Relaxed structures: amorphous SiO2/HfO2 with an oxide layer of 75% Yb and 25% P

Each slab has the added oxide between SiO2 below and HfO2 above. Learned potentials melted, quenched and relaxed it. DFT then relaxed only its middle, for up to 12 steps.

A slab (Hf24O110P2Si24Yb6), relaxed in r2SCAN:
166
Lattice="10.5 0 0 0 10.5 0 0 0 29" pbc="T T F"
O 4.412 6.795 5.025
O 7.144 5.593 5.126
O 6.762 8.245 5.164
O 9.366 8.758 5.173
O 7.743 0.365 5.359
O 1.712 7.989 5.355
Si 6.051 6.814 5.54
O 9.973 4.476 5.607
O 1.966 5.513 5.561
Si 2.872 6.86 5.745
Si 7.913 9.271 5.753
O 7.751 3.126 5.904
Si 8.308 4.665 5.93
O 5.55 1.588 6.035
Si 0.274 8.526 5.993
Si 7.18 1.645 6.234
Si 0.908 4.649 6.467
O 0.64 10.018 6.484
O 3.124 0.401 6.585
O 1.903 3.441 6.99
Si 4.538 0.977 7.152
O 5.881 6.712 7.152
O 10.245 7.582 7.193
O 8.402 5.485 7.327
O 3.268 7.054 7.323
O 7.734 9.245 7.402
Si 1.796 0.036 7.455
O 4.245 4.676 7.527
O 7.498 1.3 7.812
O 0.429 5.288 7.899
Si 4.544 6.226 7.91
Si 3.195 3.532 8.002
Si 9.655 6.299 7.978
O 5.365 10.351 8.003
O 4.045 2.17 8.11
O 1.057 1.199 8.35
Si 6.973 10.341 8.361
O 2.264 9.379 8.501
O 10.027 3.099 9.395
O 2.289 3.452 9.393
Si 1.016 2.393 9.499
O 4.823 6.282 9.488
O 9.517 6.7 9.526
O 6.897 9.91 9.918
O 7.841 4.855 9.956
Si 2.717 9.265 10.062
Si 8.793 3.551 10.371
O 2.929 7.704 10.43
O 4.159 10.005 10.396
Si 8.842 5.939 10.801
Si 4.284 6.954 10.842
O 7.89 2.331 10.851
O 1.069 1.763 10.996
Si 5.625 9.602 10.991
O 1.553 9.743 11.036
O 5.425 8.003 11.407
O 9.587 0.071 11.577
O 9.434 4.513 11.632
Si 0.666 0.372 11.756
O 8.716 7.024 11.928
O 4.002 5.909 12.016
Hf 7.92 0.877 12.159
O 6.24 10.333 12.263
O 3.388 3.578 13.107
O 6.117 3.218 13.197
O 0.98 0.432 13.348
O 4.189 1.203 13.427
Si 3.487 5.162 13.359
O 8.518 1.928 13.675
Si 4.726 2.672 13.733
Yb 7.868 4.203 13.707
Yb 9.202 7.263 13.935
O 2.103 5.845 13.97
O 7.284 6.217 13.994
O 0.666 2.797 14.216
O 3.341 8.005 14.186
O 8.861 9.55 14.226
Yb 5.523 7.456 14.261
O 0.761 7.884 14.315
Yb 2.443 1.578 14.489
O 4.575 5.468 14.494
O 9.825 5.185 14.555
P 2.096 7.298 14.654
Yb 9.951 0.932 14.858
O 6.284 9.28 15.003
Si 0.213 3.996 15.156
O 4.36 2.908 15.343
Si 7.789 9.398 15.443
O 9.464 3.095 15.981
O 7.167 3.935 15.986
O 1.437 0.704 16.209
O 2.174 7.154 16.222
O 8.252 8.004 16.239
O 1.369 4.177 16.262
O 5.594 6.904 16.336
O 8.126 0.197 16.41
Yb 5.067 4.665 16.392
P 8.341 3.654 16.918
O 8.858 4.909 17.601
Hf 6.95 7.312 17.653
O 5.556 1.885 17.881
O 8.104 2.504 17.92
Hf 7.011 0.587 18.043
O 0.312 2.248 18.123
O 3.509 4.829 18.142
Hf 1.724 7.435 18.147
O 0.65 9.155 18.058
O 6.194 9.18 18.103
Hf 1.6 0.608 18.16
Hf 1.65 3.917 18.176
O 6.231 5.499 18.27
O 0.733 5.761 18.306
O 2.748 2.283 18.752
O 3.349 10.312 18.873
O 8.641 7.425 19.106
O 3.468 7.453 19.102
O 8.538 0.322 19.352
Hf 4.544 2.02 19.516
Hf 4.762 5.644 19.523
Hf 9.518 2.257 19.626
Hf 9.578 5.562 19.552
Hf 4.722 9.074 19.565
Hf 9.797 9.097 19.595
O 0.52 0.37 20.021
O 5.76 0.39 20.042
O 0.595 3.916 20.023
O 8.571 3.941 20.021
O 5.331 3.782 20.097
O 5.827 7.379 20.063
O 0.575 7.512 20.068
O 4.583 2.129 21.691
O 9.837 2.128 21.667
O 4.583 5.629 21.69
O 9.836 5.627 21.667
O 4.582 9.128 21.691
O 9.836 9.127 21.667
O 1.865 2.121 21.876
O 7.11 2.131 21.874
O 1.864 5.623 21.873
O 7.11 5.628 21.875
O 1.865 9.124 21.876
O 7.108 9.129 21.877
Hf 0.751 0.373 22.155
Hf 5.995 0.379 22.172
Hf 0.751 3.873 22.152
Hf 5.995 3.878 22.173
Hf 0.75 7.374 22.152
Hf 5.995 7.377 22.172
Hf 3.331 2.122 23.274
Hf 8.588 2.128 23.255
Hf 3.33 5.623 23.272
Hf 8.588 5.626 23.254
Hf 3.331 9.122 23.274
Hf 8.586 9.127 23.254
O 4.626 0.376 23.646
O 9.878 0.377 23.622
O 4.626 3.876 23.648
O 9.881 3.874 23.623
O 4.626 7.374 23.647
O 9.88 7.378 23.621
O 2.182 0.372 23.695
O 7.439 0.38 23.689
O 2.183 3.873 23.69
O 7.441 3.879 23.691
O 2.183 7.372 23.69
O 7.441 7.377 23.689

A slab (Hf24O110P2Si24Yb6), relaxed in r2SCAN:
166
Lattice="10.5 0 0 0 10.5 0 0 0 29" pbc="T T F"
O 4.008 6.889 5.037
O 0.987 2.714 5.174
O 1.86 5.415 5.163
O 1.375 8.033 5.22
O 0.278 0.039 5.367
O 5.607 4.732 5.407
O 6.736 7.254 5.421
Si 2.464 6.873 5.633
O 9.162 8.438 5.574
Si 5.41 6.345 5.731
O 5.872 1.86 5.758
Si 0.933 4.253 5.796
O 9.908 4.815 5.902
Si 0.179 8.973 5.873
Si 1.073 1.298 6.026
O 6.916 9.828 6.02
O 2.594 0.757 6.247
Si 6.163 3.413 6.224
O 7.766 3.491 6.243
Si 7.649 8.38 6.212
Si 6.219 0.589 6.755
Si 8.824 4.387 7.042
O 1.383 4.031 7.325
O 5.21 6.527 7.329
O 2.664 7.051 7.253
O 4.829 0.07 7.451
O 0.377 8.959 7.472
O 0.527 1.597 7.556
Si 3.307 0.58 7.702
O 5.564 3.476 7.725
O 8.032 5.595 7.722
O 7.77 8.082 7.822
O 7.292 1.156 7.867
Si 3.836 6.4 8.18
O 3.392 2.081 8.325
Si 0.557 3.048 8.304
O 9.531 3.603 8.282
O 3.46 4.846 8.303
Si 4.21 3.451 8.588
O 2.446 10.055 8.665
Si 7.811 6.791 8.805
Si 1.225 9.083 8.775
Si 7.586 1.062 9.496
O 3.924 7.208 9.539
O 1.22 2.865 9.711
O 9.162 6.89 9.665
O 6.527 6.63 9.805
O 7.954 10.021 9.999
O 0.727 8.465 10.096
O 8.701 2.093 10.16
O 4.388 3.431 10.177
O 6.152 1.004 10.327
Si 5.21 7.277 10.567
O 5.496 8.856 10.677
Si 10.097 7.425 10.865
Si 6.565 10.026 10.998
Yb 2.669 2.945 11.208
O 0.536 6.183 11.277
Si 9.533 2.511 11.528
O 0.252 3.612 11.818
O 4.692 6.503 11.878
O 9.352 8.148 12.03
O 10.098 1.068 12.076
O 2.295 1.194 12.233
O 2.481 4.858 12.385
Si 0.803 5.073 12.412
O 8.386 3.154 12.493
O 6.953 10.016 12.515
Si 0.993 0.814 13.052
Si 3.675 5.968 13.077
Yb 8.888 9.836 13.167
O 0.763 9.77 13.474
O 2.781 7.106 13.714
O 6.419 3.145 13.817
O 0.2 5.39 13.824
P 7.918 2.865 13.96
O 4.611 5.05 14.02
O 8.238 1.402 14.242
O 0.69 1.779 14.331
O 3.915 2.697 14.845
Si 5.155 3.702 14.796
O 8.702 3.682 14.977
Yb 1.781 8.521 14.97
O 8.894 9.596 15.288
O 3.718 9.234 15.457
Hf 10.083 5.249 15.712
O 5.998 8.129 15.847
Yb 9.692 1.107 15.897
Yb 2.241 2.041 15.859
O 8.536 6.467 15.908
O 0.779 6.921 16.134
O 1.082 0.042 16.236
O 5.777 0.063 16.227
O 5.963 3.853 16.161
P 5.012 9.243 16.236
O 0.873 3.696 16.364
Hf 8.013 8.252 16.408
O 4.617 9.157 17.782
O 7.379 1.779 17.892
O 9.904 5.252 17.938
O 9.721 8.605 17.898
O 10.012 1.78 17.971
O 2.099 1.95 18.011
O 7.262 9.089 18.044
O 4.77 1.853 18.108
Hf 5.949 3.507 18.11
O 4.787 5.089 18.091
Hf 0.66 7.058 18.176
Hf 6.145 0.263 18.349
Yb 0.936 10.471 18.406
Hf 0.906 3.638 18.461
O 1.924 5.526 18.55
O 2.006 8.452 18.507
O 7.588 3.818 19.328
Hf 8.693 1.856 19.511
Hf 3.445 1.855 19.64
Hf 3.641 5.216 19.609
O 7.673 7.024 19.597
Hf 3.64 8.92 19.602
Hf 8.569 8.865 19.621
Hf 8.731 5.425 19.664
O 2.456 0.101 19.841
O 7.55 0.192 19.879
O 2.344 3.527 19.904
O 4.932 0.019 20.037
O 10.024 0.024 20.03
O 10.074 3.53 20.036
O 10.229 7.025 20.042
O 4.886 3.5 20.097
O 4.362 7.091 20.077
O 3.668 1.806 21.724
O 8.919 1.809 21.713
O 3.668 5.305 21.724
O 8.922 5.311 21.71
O 3.664 8.813 21.725
O 8.918 8.819 21.71
O 0.95 1.81 21.916
O 6.196 1.807 21.918
O 0.951 5.307 21.912
O 6.196 5.31 21.911
O 0.948 8.811 21.917
O 6.194 8.81 21.912
Hf 5.08 0.059 22.208
Hf 10.334 0.062 22.198
Hf 5.083 3.558 22.205
Hf 10.336 3.558 22.195
Hf 5.082 7.059 22.205
Hf 10.337 7.059 22.194
Hf 2.42 1.806 23.31
Hf 7.674 1.808 23.301
Hf 2.419 5.304 23.308
Hf 7.673 5.31 23.295
Hf 2.418 8.808 23.311
Hf 7.671 8.81 23.297
O 1.272 0.06 23.732
O 3.716 0.058 23.686
O 6.526 0.057 23.73
O 8.967 0.062 23.673
O 1.272 3.559 23.732
O 3.716 3.554 23.681
O 6.527 3.562 23.726
O 8.967 3.56 23.666
O 1.275 7.056 23.726
O 3.717 7.057 23.681
O 6.528 7.061 23.724
O 8.969 7.062 23.663

A slab (Hf24O110P2Si24Yb6), relaxed in r2SCAN:
166
Lattice="10.5 0 0 0 10.5 0 0 0 29" pbc="T T F"
O 7.545 0.778 5.146
O 10.329 0.141 5.262
O 1.851 8.677 5.374
O 4.796 1.503 5.49
O 2.276 0.732 5.64
O 2.401 5.958 5.592
O 6.737 3.185 5.658
Si 8.825 0.057 5.875
Si 6.364 1.635 5.903
O 4.416 7.71 5.875
O 8.548 8.969 5.87
Si 2.773 7.508 6.028
Si 1.202 10.078 5.968
O 6.147 5.694 6.07
O 2.776 3.269 6.15
Si 3.366 1.736 6.257
O 0.393 4.509 6.606
Si 2.027 4.667 6.56
Si 6.69 4.343 6.771
O 9.346 6.672 6.811
Si 5.548 6.995 6.832
Si 8.456 7.984 7.136
O 8.212 4.478 7.314
O 6.854 7.806 7.344
O 8.913 0.657 7.407
Si 9.656 5.201 7.422
O 6.475 1.238 7.486
O 2.497 7.604 7.627
O 0.888 9.844 7.558
O 3.584 1.217 7.773
O 5.593 3.934 7.913
O 2.55 5.073 8.048
O 4.798 6.534 8.192
O 9.142 8.653 8.44
Si 7.773 1.135 8.469
Si 3.217 6.475 8.538
Si 0.05 9.358 8.86
O 10.115 5.268 8.969
O 8.322 2.512 9.147
Si 3.779 1.303 9.367
Si 5.376 3.698 9.519
O 7.349 0.175 9.683
O 5.179 2.087 9.703
O 0.867 8.289 9.779
O 10.234 0.055 9.922
O 2.561 2.175 9.994
O 3.052 6.648 10.097
O 3.81 10.391 10.143
O 4.04 4.267 10.242
O 6.715 4.245 10.265
Si 10.409 5.056 10.515
Si 7.964 3.254 10.56
O 1.306 4.3 10.775
Si 2.743 3.509 10.905
O 9.293 4.022 11.157
Si 7.248 0.525 11.277
O 10.388 6.441 11.34
Si 0.771 7.812 11.333
O 4.6 8.283 11.44
Si 10.059 10.448 11.54
O 7.491 2.106 11.566
Si 3.555 7.062 11.597
Si 4.418 9.874 11.567
O 5.865 0.011 11.839
O 8.511 10.329 11.981
O 2.14 7.656 12.135
O 0.099 9.031 12.179
O 0.415 1.042 12.312
O 2.744 3.197 12.49
O 4.05 5.89 12.521
O 3.511 10.305 12.865
Yb 0.604 3.119 13.088
O 5.323 3.282 13.831
Yb 3.608 4.641 14.041
O 1.305 4.906 14.007
O 7.927 3.497 14.058
Yb 0.944 10.334 14.291
Si 4.137 10.06 14.407
O 4.316 8.424 14.501
O 0.285 1.929 14.735
P 6.527 3.572 14.704
O 5.365 0.417 14.818
O 1.36 8.033 14.833
O 9.234 7.406 15.222
Hf 0.506 6.213 15.332
O 6.238 4.92 15.395
O 2.803 10.254 15.408
O 7.397 9.202 15.602
O 9.842 9.847 15.568
Yb 9.078 2.743 15.807
P 8.789 8.716 15.841
O 6.745 2.555 15.906
O 3.012 5.9 15.897
Hf 3.047 7.932 15.864
O 9.824 4.761 16.009
Yb 6.431 0.511 16.62
O 8.605 1.051 17.247
O 0.839 6.517 17.32
O 4.104 8.748 17.407
O 8.945 8.655 17.421
O 4.553 0.966 17.529
O 1.245 1.147 17.57
O 4.526 3.648 17.59
Yb 6.475 4.757 17.561
O 1.338 9.085 17.594
O 8.433 3.607 17.721
O 1.299 3.982 17.799
Hf 10.155 10.428 17.907
Hf 3.102 5.011 17.97
Hf 2.92 10.474 17.952
Hf 9.896 5.085 18.09
O 8.02 6.147 18.124
O 4.994 6.168 18.129
O 6.555 1.227 18.959
Hf 4.789 2.327 19.116
Hf 1.176 7.731 19.119
Hf 4.604 7.799 19.133
Hf 8.206 2.284 19.198
Hf 1.26 2.507 19.191
O 2.812 6.593 19.206
Hf 8.361 7.739 19.191
O 10.013 1.28 19.413
O 2.963 1.328 19.458
O 10.068 6.571 19.516
O 6.496 8.561 19.484
O 6.475 3.704 19.591
O 2.976 9.125 19.639
O 9.991 9.132 19.59
O 3.024 3.837 19.667
O 10.033 3.803 19.679
O 1.24 2.623 21.281
O 4.742 2.622 21.278
O 8.244 2.624 21.276
O 1.233 7.874 21.273
O 4.742 7.872 21.273
O 8.253 7.874 21.273
O 1.239 5.148 21.469
O 4.74 5.147 21.47
O 8.241 5.15 21.465
O 1.241 10.401 21.468
O 4.742 10.398 21.469
O 8.244 10.401 21.465
Hf 2.988 4.033 21.763
Hf 6.491 4.034 21.76
Hf 9.989 4.031 21.761
Hf 2.989 9.287 21.756
Hf 6.494 9.285 21.755
Hf 9.992 9.282 21.758
Hf 1.24 1.367 22.863
Hf 4.742 1.369 22.86
Hf 8.244 1.368 22.858
Hf 1.238 6.621 22.857
Hf 4.741 6.62 22.857
Hf 8.243 6.62 22.856
O 2.991 2.662 23.236
O 6.493 2.662 23.231
O 9.987 2.66 23.234
O 2.987 7.913 23.224
O 6.494 7.912 23.225
O 9.992 7.911 23.236
O 2.991 0.221 23.284
O 6.493 0.22 23.283
O 9.991 0.217 23.286
O 2.989 5.473 23.285
O 6.491 5.472 23.283
O 9.988 5.468 23.285

A slab (Hf24O110P2Si24Yb6), relaxed in r2SCAN:
166
Lattice="10.5 0 0 0 10.5 0 0 0 29" pbc="T T F"
O 3.939 5.173 5.04
O 6.318 6.711 5.017
O 8.316 8.392 5.196
O 9.181 1.003 5.337
O 1.421 1.264 5.271
O 1.202 4.577 5.335
O 3.978 0.631 5.472
O 8.992 4.563 5.534
O 10.44 6.802 5.543
O 5.67 9.144 5.504
O 0.269 9.429 5.472
O 6.534 1.057 5.696
Si 5.37 5.598 5.709
Si 6.825 8.054 5.778
Si 0.126 0.5 5.854
O 6.305 4.277 5.865
Si 2.709 4.539 5.928
Si 9.786 8.22 5.902
Si 10.389 5.257 6.016
Si 5.329 0.082 6.146
Si 2.78 1.459 6.14
O 3.137 3.019 6.225
Si 7.97 1.132 6.418
Si 7.769 4.099 6.523
O 8.038 2.604 7.054
O 4.993 6.322 7.109
O 2.613 5.385 7.312
O 7.034 8.044 7.407
O 0.086 0.824 7.467
O 9.595 8.329 7.517
O 8.042 10.459 7.53
O 2.591 0.856 7.641
O 10.423 5.112 7.651
O 5.168 0.045 7.769
O 7.86 4.992 7.873
Si 8.206 8.943 8.096
Si 3.793 6.082 8.152
Si 1.27 0.757 8.568
Si 9.235 4.966 8.742
O 4.956 2.366 8.992
O 4.316 4.84 9.085
Si 5.084 0.739 9.244
O 3.575 7.278 9.169
O 9.335 3.527 9.433
O 0.961 2.001 9.553
O 1.47 9.985 9.559
Si 5.188 3.738 9.736
O 8.104 8.798 9.652
O 9.286 6.082 9.902
O 6.48 0.623 10.052
O 3.838 0.346 10.186
Si 10.094 2.429 10.346
O 9.031 1.153 10.39
O 5.522 8.534 10.434
Si 4.167 7.599 10.696
Si 7.064 8.55 10.847
Si 2.544 10.035 10.803
O 6.101 3.986 10.944
Si 7.675 0.751 11.153
O 3.015 8.575 11.259
Si 9.035 6.442 11.475
O 7.435 7.101 11.483
O 4.57 6.375 11.606
O 10.421 2.988 11.787
O 7.597 9.736 11.86
O 9.914 7.625 12.03
O 1.943 0.261 12.115
O 7.343 1.832 12.303
O 8.684 5.188 12.428
Yb 6.283 5.537 12.555
O 9.862 0.529 13.015
Si 0.903 0.316 13.393
Yb 9.175 3.284 13.37
Yb 9.314 8.952 13.538
Si 6.504 2.31 13.659
O 6.825 3.863 13.704
O 5.056 1.798 13.896
O 4.285 9.327 14.22
O 0.875 9.396 14.26
O 1.55 1.463 14.358
O 6.301 6.748 14.429
O 7.587 9.878 14.635
Yb 3.604 0.655 14.83
O 7.719 1.879 14.755
O 8.766 7.272 14.867
O 10.246 3.582 15.253
P 8.008 0.533 15.515
P 7.425 6.826 15.491
O 9.517 0.525 15.841
Hf 5.078 8.64 15.824
O 0.734 6.677 15.908
O 7.802 5.493 16.149
Hf 9.887 5.37 16.155
Hf 0.872 1.978 16.28
Yb 1.382 8.564 16.319
O 3.51 7.577 16.4
O 6.895 7.829 16.518
O 4.584 10.426 16.531
O 2.064 0.294 16.71
O 7.277 0.568 16.835
O 2.339 3.098 16.897
O 10.295 9.031 17.917
O 10.322 1.752 18.007
O 10.11 4.973 17.994
Yb 8.919 0.122 18.182
O 4.867 5.214 18.177
O 4.956 8.699 18.237
Hf 3.559 10.405 18.35
O 4.392 1.833 18.429
Hf 3.715 6.961 18.359
Hf 3.414 3.703 18.489
O 2.338 8.483 18.567
O 2.331 5.588 18.766
O 7.019 3.382 19.43
O 7.116 0.01 19.487
O 1.923 0.276 19.553
O 7.097 6.945 19.634
O 1.919 3.337 19.722
Hf 0.548 5.12 19.685
Hf 0.695 8.903 19.679
Hf 0.644 1.827 19.832
Hf 5.931 1.759 19.77
Hf 6.159 5.152 19.767
Hf 6.152 8.683 19.826
O 9.913 0.017 20.198
O 4.587 7.045 20.234
O 10.441 7.037 20.152
O 4.645 10.431 20.21
O 9.949 3.488 20.316
O 4.641 3.59 20.273
O 0.607 1.75 21.868
O 5.858 1.75 21.87
O 0.608 5.259 21.865
O 5.858 5.255 21.869
O 0.61 8.757 21.867
O 5.859 8.756 21.869
O 3.331 1.76 22.063
O 8.58 1.761 22.063
O 3.331 5.259 22.064
O 8.579 5.259 22.062
O 3.331 8.758 22.062
O 8.582 8.758 22.063
Hf 4.446 0.009 22.352
Hf 9.696 0.009 22.35
Hf 4.445 3.51 22.356
Hf 9.694 3.511 22.352
Hf 4.446 7.01 22.353
Hf 9.696 7.009 22.35
Hf 1.86 1.756 23.452
Hf 7.11 1.757 23.454
Hf 1.859 5.258 23.451
Hf 7.111 5.258 23.454
Hf 1.86 8.758 23.452
Hf 7.112 8.757 23.453
O 0.567 0.009 23.824
O 5.818 0.01 23.825
O 0.568 3.51 23.821
O 5.817 3.508 23.827
O 0.567 7.01 23.824
O 5.817 7.012 23.825
O 3.007 0.008 23.876
O 8.259 0.008 23.876
O 3.008 3.508 23.879
O 8.258 3.51 23.879
O 3.008 7.008 23.877
O 8.259 7.007 23.878

A slab (Hf24O110P2Si24Yb6), relaxed in r2SCAN:
166
Lattice="10.5 0 0 0 10.5 0 0 0 29" pbc="T T F"
O 1.486 5.811 5.015
O 1.448 0.438 5.308
O 2.027 2.975 5.271
O 0.643 8.482 5.371
O 9.312 0.175 5.689
O 3.98 1.221 5.686
Si 1.259 4.335 5.728
O 10.128 4.132 5.768
O 6.756 0.891 5.851
Si 1.515 7.2 5.924
O 5.111 9.277 5.932
Si 0.287 9.986 5.931
Si 2.407 1.551 6.004
O 3.102 7.544 6.138
Si 5.26 0.381 6.257
Si 8.188 0.898 6.664
Si 4.492 8.036 6.816
O 7.865 5.227 6.944
O 8.543 2.497 6.99
Si 9.067 4.085 7.023
O 5.612 6.841 7.011
O 1.867 4.511 7.231
O 0.76 6.857 7.33
O 2.063 1.444 7.635
O 0.387 9.993 7.554
Si 6.961 6.324 7.81
O 5.217 0.581 7.857
O 8.077 10.421 8.009
Si 0.943 5.465 8.151
O 7.754 7.709 8.243
O 10.018 4.666 8.274
O 4.125 8.691 8.272
Si 0.948 0.635 8.555
Si 7.709 9.152 8.974
Si 4.861 9.972 8.965
O 10.348 1.716 9.083
O 6.602 5.374 9.131
O 5.512 2.924 9.6
O 8.195 3.224 9.633
O 6.229 9.361 9.579
O 1.497 5.607 9.654
O 1.608 10.458 9.82
Si 6.75 3.95 9.923
O 4.256 0.468 10.095
Si 9.369 2.279 10.255
O 8.665 9.011 10.281
O 1.06 7.988 10.403
Si 4.632 1.967 10.63
O 8.626 0.998 10.921
Si 1.228 6.488 10.981
Si 1.339 9.435 11.017
O 3.37 2.708 11.276
O 10.218 2.99 11.448
Si 8.954 10.028 11.499
O 6.762 4.136 11.555
O 10.183 6.136 11.574
O 5.647 1.752 11.924
O 2.654 9.409 11.893
O 0.038 9.911 11.889
O 2.265 6.352 12.165
Si 6.553 2.909 12.614
O 8.138 9.843 12.913
Si 10.434 3.309 13.034
P 9.48 6.117 12.954
O 8.175 6.838 12.966
O 5.074 9.43 13.02
O 7.856 2.27 13.243
Si 3.521 9.654 13.214
Yb 3.282 2.847 13.319
O 9.386 4.604 13.339
O 1.394 3.907 13.389
O 3.013 0.648 13.789
O 5.585 3.47 13.805
Yb 6.517 8.19 13.842
O 10.328 1.912 13.93
O 10.431 6.79 14.002
Yb 2.112 6.097 14.22
O 2.965 8.443 14.241
Hf 8.601 0.781 14.299
O 3.665 4.668 14.516
O 5.908 6.195 14.552
Si 5.26 4.738 14.846
Yb 1.37 0.661 15.204
O 10.039 9.953 15.175
O 7.288 0.79 15.739
O 5.182 8.45 15.734
O 7.691 8.501 15.655
O 8.58 3.516 15.805
Hf 9.718 7.993 15.762
Si 3.579 8.346 15.841
O 1.865 2.414 16.129
O 8.621 6.088 16.096
O 3.141 6.778 16.087
O 5.798 4.366 16.325
O 2.641 9.685 16.323
P 9.028 4.684 16.643
O 0.783 7.246 16.6
Yb 6.461 6.77 16.721
O 10.449 4.651 17.17
Yb 7.073 2.647 17.264
Hf 7.612 9.974 17.337
O 9.225 8.642 17.654
O 8.774 1.164 17.786
O 3.685 8.199 17.948
O 3.584 1.311 18.005
Hf 2.117 2.775 18.014
O 8.174 4.556 17.968
Hf 2.124 6.692 18.014
O 2.928 4.71 18.068
O 6.293 0.72 18.282
O 6.504 8.532 18.276
Hf 2.576 9.993 18.323
O 1.079 0.809 18.419
O 5.631 6.181 18.656
O 5.786 3.207 18.966
O 1.346 8.563 18.983
O 0.607 6.202 19.245
O 0.574 3.119 19.251
Hf 9.857 1.334 19.405
Hf 4.492 4.7 19.395
Hf 9.753 4.691 19.405
Hf 4.99 7.98 19.434
Hf 4.918 1.439 19.466
Hf 9.952 8.058 19.456
O 3.931 9.946 19.884
O 9.068 9.938 19.947
O 3.442 2.93 19.961
O 8.702 2.931 19.994
O 3.502 6.514 19.956
O 8.735 6.483 19.963
O 4.76 1.198 21.572
O 10.007 1.208 21.56
O 4.764 4.701 21.569
O 10.009 4.705 21.563
O 4.764 8.193 21.575
O 10.011 8.202 21.564
O 2.233 1.193 21.756
O 7.48 1.208 21.763
O 2.234 4.693 21.757
O 7.482 4.71 21.768
O 2.238 8.192 21.762
O 7.482 8.205 21.767
Hf 3.35 2.945 22.049
Hf 8.595 2.958 22.048
Hf 8.595 9.957 22.047
Hf 3.352 6.441 22.052
Hf 8.597 6.457 22.052
Hf 3.35 9.944 22.054
Hf 0.76 1.196 23.144
Hf 0.761 4.693 23.147
Hf 0.762 8.194 23.148
Hf 6.011 1.203 23.157
Hf 6.011 4.703 23.159
Hf 6.013 8.2 23.161
O 4.717 2.953 23.526
O 9.968 2.953 23.52
O 4.714 6.445 23.534
O 9.966 6.451 23.526
O 4.714 9.95 23.533
O 9.964 9.957 23.518
O 1.909 2.942 23.57
O 7.16 2.954 23.579
O 1.906 6.441 23.571
O 7.159 6.457 23.585
O 1.905 9.943 23.571
O 7.157 9.954 23.576
